Relaxed crystal structures

Fe6GaAl5 (Cmmm), relaxed in r2SCAN:
{"group": "Cmmm", "cell": {"a": 3.703, "b": 11.1, "c": 7.463}, "sites": [["Fe", "4k", 0, 0, 0.2507], ["Fe", "8n", 0, 0.3328, 0.2502], ["Ga", "2b", 0.5, 0, 0], ["Al", "2c", 0.5, 0, 0.5], ["Al", "4i", 0, 0.1657, 0], ["Al", "4j", 0, 0.1664, 0.5]]}

ScFe6Ga6 (Immm), relaxed in r2SCAN:
{"group": "Immm", "cell": {"a": 4.974, "b": 8.453, "c": 8.561}, "sites": [["Sc", "2a", 0, 0, 0], ["Fe", "4h", 0, 0.2571, 0.5], ["Fe", "8k", 0.25, 0.25, 0.25], ["Ga", "4g", 0, 0.3278, 0], ["Ga", "4i", 0, 0, 0.3416], ["Ga", "4j", 0.5, 0, 0.1791]]}

GdFe4Ga8 (I4/mmm), relaxed in r2SCAN:
{"group": "I4/mmm", "cell": {"a": 8.748, "c": 5.07}, "sites": [["Gd", "2a", 0, 0, 0], ["Fe", "8f", 0.25, 0.25, 0.25], ["Ga", "8i", 0.3381, 0, 0], ["Ga", "8j", 0.2746, 0.5, 0]]}

NdFe5Ga7 (Imm2), relaxed in r2SCAN:
{"group": "Imm2", "cell": {"a": 5.06, "b": 8.74, "c": 8.79}, "sites": [["Nd", "2a", 0, 0, 0], ["Fe", "2b", 0, 0.5, 0.2598], ["Fe", "8e", 0.2489, 0.2493, 0.7527], ["Ga", "2a", 0, 0, 0.3415], ["Ga", "2a", 0, 0, 0.6673], ["Ga", "2b", 0, 0.5, 0.7355], ["Ga", "4d", 0, 0.2863, 0.4967], ["Ga", "4d", 0, 0.3445, 0.0097]]}

ErFe6Ga6 (Immm), relaxed in r2SCAN:
{"group": "Immm", "cell": {"a": 5.001, "b": 8.524, "c": 8.6}, "sites": [["Er", "2a", 0, 0, 0], ["Fe", "4h", 0, 0.258, 0.5], ["Fe", "8k", 0.25, 0.25, 0.25], ["Ga", "4g", 0, 0.333, 0], ["Ga", "4i", 0, 0, 0.345], ["Ga", "4j", 0.5, 0, 0.1862]]}

NdFe6Ga6 (Immm), relaxed in r2SCAN:
{"group": "Immm", "cell": {"a": 5.026, "b": 8.665, "c": 8.689}, "sites": [["Nd", "2a", 0, 0, 0], ["Fe", "4h", 0, 0.2579, 0.5], ["Fe", "8k", 0.25, 0.25, 0.25], ["Ga", "4g", 0, 0.3359, 0], ["Ga", "4i", 0, 0, 0.3484], ["Ga", "4j", 0.5, 0, 0.1958]]}
